Relaxed structures from a DFT study of a free-standing (001) film of 6 cation layers cut from θ (C2/m) Al2O3; indexed on a 11.8 × 2.9 × 5.6 Å cell, 2×1 cell, with 2 NH3 taken up on each face per 34 Å² cell

They can include metastable forms, forms that only their symmetry keeps from distorting, and reference structures, such as a clean host or a free molecule. Many lattices were held, and may come from another functional. Learned potentials proposed many of the starting structures, and made any amorphous part.

A film (24 Al, 12 H, 4 N and 36 O atoms), relaxed in r2SCAN+rVV10:
76
Lattice="5.8074 0 0 1.4518 5.8857 0 0 0 32.7" pbc="T T F"
H 2.236 0.906 7.002
H 5.14 0.906 7.002
H 1.021 1.99 7.088
H 3.925 1.99 7.088
N 1.793 1.591 7.604
N 4.697 1.591 7.604
H 2.678 3 8.185
H 5.582 3 8.185
O 2.897 3.75 8.801
O 5.801 3.75 8.801
Al 1.475 0.892 9.279
Al 4.378 0.892 9.279
O 1.474 5.84 9.551
O 4.377 5.84 9.551
Al 1.447 4.03 9.919
Al 4.351 4.03 9.919
O 1.45 2.185 10.543
O 4.353 2.185 10.543
O 2.91 4.185 11.269
O 5.813 4.185 11.269
Al 2.908 2.351 11.893
Al 5.812 2.35 11.893
O 2.906 0.515 12.224
O 5.81 0.515 12.224
Al 2.906 5.466 12.521
Al 5.81 5.466 12.521
O 1.457 2.676 13.031
O 4.36 2.676 13.031
O 2.908 5.061 14.224
O 5.812 5.061 14.224
Al 1.456 2.273 14.736
Al 4.36 2.273 14.736
O 2.908 1.334 15.026
O 5.812 1.334 15.026
Al 1.456 5.384 15.358
Al 4.36 5.384 15.358
O 1.457 3.557 15.988
O 4.361 3.557 15.988
O 2.91 5.544 16.713
O 5.814 5.544 16.713
Al 2.911 3.717 17.343
Al 5.815 3.717 17.343
O 2.911 1.882 17.675
O 5.815 1.882 17.675
Al 1.459 0.942 17.965
Al 4.363 0.942 17.965
O 1.46 4.039 18.477
O 4.364 4.039 18.477
O 1.461 0.538 19.67
O 4.364 0.538 19.67
Al 1.463 3.632 20.18
Al 4.367 3.632 20.18
O 2.915 2.698 20.477
O 5.819 2.698 20.477
Al 2.913 0.863 20.808
Al 5.817 0.863 20.808
O 1.46 4.914 21.432
O 4.363 4.914 21.432
O 1.468 1.028 22.158
O 4.372 1.028 22.158
Al 2.922 5.069 22.781
Al 5.826 5.069 22.781
O 2.895 3.259 23.149
O 5.799 3.259 23.149
Al 1.443 2.322 23.421
Al 4.346 2.322 23.421
O 1.472 5.349 23.9
O 4.376 5.349 23.9
H 0.239 0.214 24.516
H 3.143 0.214 24.516
N 1.123 1.622 25.096
N 4.027 1.622 25.096
H 1.895 1.224 25.613
H 4.798 1.224 25.613
H 0.68 2.308 25.698
H 3.583 2.308 25.698

A film (24 Al, 12 H, 4 N and 36 O atoms), relaxed in r2SCAN+rVV10:
76
Lattice="5.8074 0 0 1.4518 5.8857 0 0 0 32.7" pbc="T T F"
H 2.229 0.897 7.003
H 5.133 0.897 7.003
H 1.014 1.981 7.09
H 3.918 1.981 7.089
N 1.786 1.583 7.605
N 4.689 1.582 7.605
H 2.67 2.991 8.186
H 5.574 2.991 8.186
O 2.889 3.741 8.802
O 5.793 3.741 8.802
Al 1.467 0.883 9.28
Al 4.371 0.883 9.28
O 1.466 5.831 9.552
O 4.37 5.831 9.552
Al 1.439 4.021 9.92
Al 4.343 4.021 9.92
O 1.442 2.176 10.544
O 4.345 2.176 10.544
O 2.901 4.176 11.27
O 5.805 4.176 11.27
Al 2.899 2.341 11.893
Al 5.803 2.341 11.893
O 2.898 0.506 12.224
O 5.801 0.506 12.224
Al 2.898 5.457 12.521
Al 5.801 5.457 12.521
O 1.448 2.666 13.031
O 4.352 2.666 13.031
O 2.899 5.049 14.223
O 5.803 5.049 14.223
Al 1.448 2.261 14.735
Al 4.351 2.261 14.735
O 2.9 1.321 15.025
O 5.803 1.322 15.025
Al 1.448 5.372 15.357
Al 4.351 5.372 15.357
O 1.449 3.545 15.987
O 4.353 3.545 15.986
O 2.901 5.531 16.711
O 5.806 5.531 16.71
Al 2.902 3.704 17.341
Al 5.807 3.704 17.341
O 2.903 1.869 17.671
O 5.806 1.87 17.671
Al 1.451 0.931 17.961
Al 4.355 0.93 17.96
O 1.451 4.026 18.476
O 4.356 4.028 18.472
O 1.452 0.526 19.666
O 4.357 0.523 19.664
Al 1.453 3.617 20.18
Al 4.357 3.621 20.174
O 2.907 2.681 20.465
O 5.807 2.68 20.471
Al 2.904 0.846 20.8
Al 5.809 0.845 20.8
O 1.454 4.904 21.428
O 4.356 4.904 21.422
O 1.468 1.012 22.165
O 4.35 1.002 22.155
Al 2.915 5.058 22.774
Al 5.823 5.053 22.786
O 2.896 3.239 23.111
O 5.807 3.239 23.112
Al 1.446 2.311 23.43
Al 4.35 2.317 23.379
O 1.472 5.324 23.894
N 4.367 5.322 24.028
H 3.103 0.302 24.531
H 0.19 0.129 24.564
H 4.332 4.619 24.762
O 4.17 1.812 25.028
N 1.175 1.721 25.158
H 4.992 1.531 25.452
H 1.998 1.398 25.654
H 0.862 2.528 25.697

A film (24 Al, 12 H, 4 N and 36 O atoms), relaxed in r2SCAN+rVV10:
76
Lattice="5.8074 0 0 1.4518 5.8857 0 0 0 32.7" pbc="T T F"
H 2.039 0.664 7
H 0.904 1.795 7.042
H 3.717 1.661 7.244
N 1.727 1.471 7.538
O 4.539 1.38 7.668
H 5.83 4.459 7.934
H 2.712 3.062 8.132
H 5.607 2.89 8.166
N 5.795 3.756 8.669
O 2.882 3.754 8.802
Al 1.455 0.881 9.266
Al 4.359 0.875 9.317
O 1.458 5.838 9.585
O 4.354 5.839 9.583
Al 1.439 4.019 9.922
Al 4.338 4.025 9.91
O 1.433 2.18 10.531
O 4.359 2.19 10.542
O 2.899 4.173 11.269
O 5.804 4.174 11.274
Al 2.899 2.347 11.897
Al 5.803 2.346 11.897
O 2.9 0.512 12.226
O 5.8 0.511 12.231
Al 2.898 5.46 12.518
Al 5.802 5.457 12.523
O 1.448 2.666 13.031
O 4.35 2.668 13.033
O 5.802 5.049 14.225
O 2.899 5.051 14.222
Al 1.447 2.262 14.737
Al 4.35 2.262 14.737
O 2.899 1.322 15.026
O 5.803 1.323 15.026
Al 1.447 5.374 15.357
Al 4.35 5.373 15.357
O 1.448 3.546 15.988
O 4.351 3.546 15.988
O 2.899 5.533 16.712
O 5.804 5.533 16.712
Al 2.9 3.706 17.343
Al 5.805 3.706 17.343
O 2.9 1.87 17.673
O 5.804 1.871 17.674
Al 1.448 0.932 17.963
Al 4.352 0.931 17.962
O 1.449 4.028 18.478
O 4.353 4.03 18.475
O 1.449 0.528 19.669
O 4.354 0.525 19.667
Al 1.451 3.619 20.182
Al 4.355 3.622 20.177
O 2.905 2.683 20.469
O 5.805 2.682 20.474
Al 2.902 0.848 20.803
Al 5.806 0.847 20.803
O 1.451 4.906 21.431
O 4.353 4.905 21.426
O 1.464 1.013 22.169
O 4.347 1.003 22.158
Al 2.911 5.059 22.777
Al 5.82 5.054 22.79
O 2.892 3.241 23.115
O 5.804 3.24 23.117
Al 1.443 2.312 23.434
Al 4.347 2.318 23.384
O 1.468 5.325 23.898
N 4.363 5.323 24.031
H 3.099 0.303 24.534
H 0.187 0.131 24.568
H 4.328 4.62 24.766
O 4.166 1.813 25.033
N 1.172 1.721 25.162
H 4.988 1.531 25.457
H 1.995 1.398 25.657
H 0.858 2.528 25.7
